Relaxed structures: Pm-3m RuAl(100) on I4/mmm Ba2SnO4(001)

2 cells of RuAl(100) on 1 of Ba2SnO4(001), with [01-1] along [010]; the film is strained by −1.6% and −1.6% in the plane and +1.8% along its normal. The learned potential PET-MAD placed the film on the substrate, for up to three pairs of terminations. DFT then relaxed up to 6 Å on each side of the interface, with the rest of the substrate held and the rest of the film rigid, and the same atoms of each slab alone.

The strained slab of Pm-3m RuAl(100) alone (8 Al and 8 Ru atoms), relaxed in r2SCAN+rVV10:
16
Lattice="4.1438 0 0 0 4.1438 0 0 0 24" pbc="T T F"
Ru 0.292 0.019 6.849
Ru 1.804 2.09 6.848
Al 2.21 0.018 8.343
Al 4.03 2.09 8.342
Ru 0.064 0.018 9.794
Ru 2.033 2.09 9.794
Al 2.109 0.018 11.318
Al 4.131 2.09 11.318
Ru 0.012 0.018 12.81
Ru 2.084 2.09 12.81
Al 2.084 0.017 14.286
Al 0.012 2.089 14.286
Ru 0.012 0.016 15.839
Ru 2.083 2.088 15.839
Al 2.084 0.018 17.149
Al 0.013 2.09 17.149

The interface (8 Al, 6 Ba, 12 O, 8 Ru and 3 Sn atoms), relaxed in r2SCAN+rVV10:
37
Lattice="4.1438 0 0 0 4.1438 0 0 0 43.2" pbc="T T F"
O 4.139 0.004 6.568
Ba 2.072 2.072 6.665
O 2.069 0.001 8.61
Sn 4.14 0.001 8.607
O 4.142 2.074 8.61
Ba 2.067 2.071 10.552
O 4.143 0.005 10.676
O 2.072 2.072 13.172
Ba 0 0 13.297
O 2.072 0 15.243
O 0 2.072 15.243
Sn 2.072 2.072 15.243
Ba 0 0 17.19
O 2.072 2.072 17.314
O 0.005 0.006 19.786
Ba 2.075 2.071 19.939
Sn 0.005 0.003 21.889
O 2.076 0.004 21.995
O 0.005 2.076 21.995
Ba 2.078 2.077 23.859
O 0.001 4.143 24.474
Al 0.001 4.143 26.309
Al 2.07 2.068 26.855
Ru 4.142 2.07 27.94
Ru 2.072 4.14 27.938
Al 2.071 2.068 29.527
Al 4.143 4.141 29.468
Ru 4.143 2.069 31.025
Ru 2.071 4.141 31.025
Al 2.071 2.069 32.521
Al 4.143 4.141 32.521
Ru 0.001 2.068 34.029
Ru 2.073 4.14 34.029
Al 2.073 2.068 35.521
Al 0.001 4.14 35.521
Ru 0.002 2.068 36.955
Ru 2.074 4.14 36.955

The strained slab of Pm-3m RuAl(100) alone (8 Al and 8 Ru atoms), relaxed in r2SCAN+rVV10:
16
Lattice="4.1438 0 0 0 4.1438 0 0 0 24" pbc="T T F"
Al 2.094 2.067 6.874
Al 0.022 4.139 6.874
Ru 0.022 2.067 8.118
Ru 2.094 4.139 8.118
Al 2.094 2.067 9.692
Al 0.022 4.139 9.692
Ru 0.022 2.067 11.204
Ru 2.094 4.139 11.204
Al 2.094 2.068 12.7
Al 0.022 4.139 12.7
Ru 0.023 2.067 14.207
Ru 2.095 4.139 14.207
Al 2.095 2.067 15.699
Al 0.024 4.139 15.699
Ru 0.025 2.067 17.134
Ru 2.097 4.139 17.134
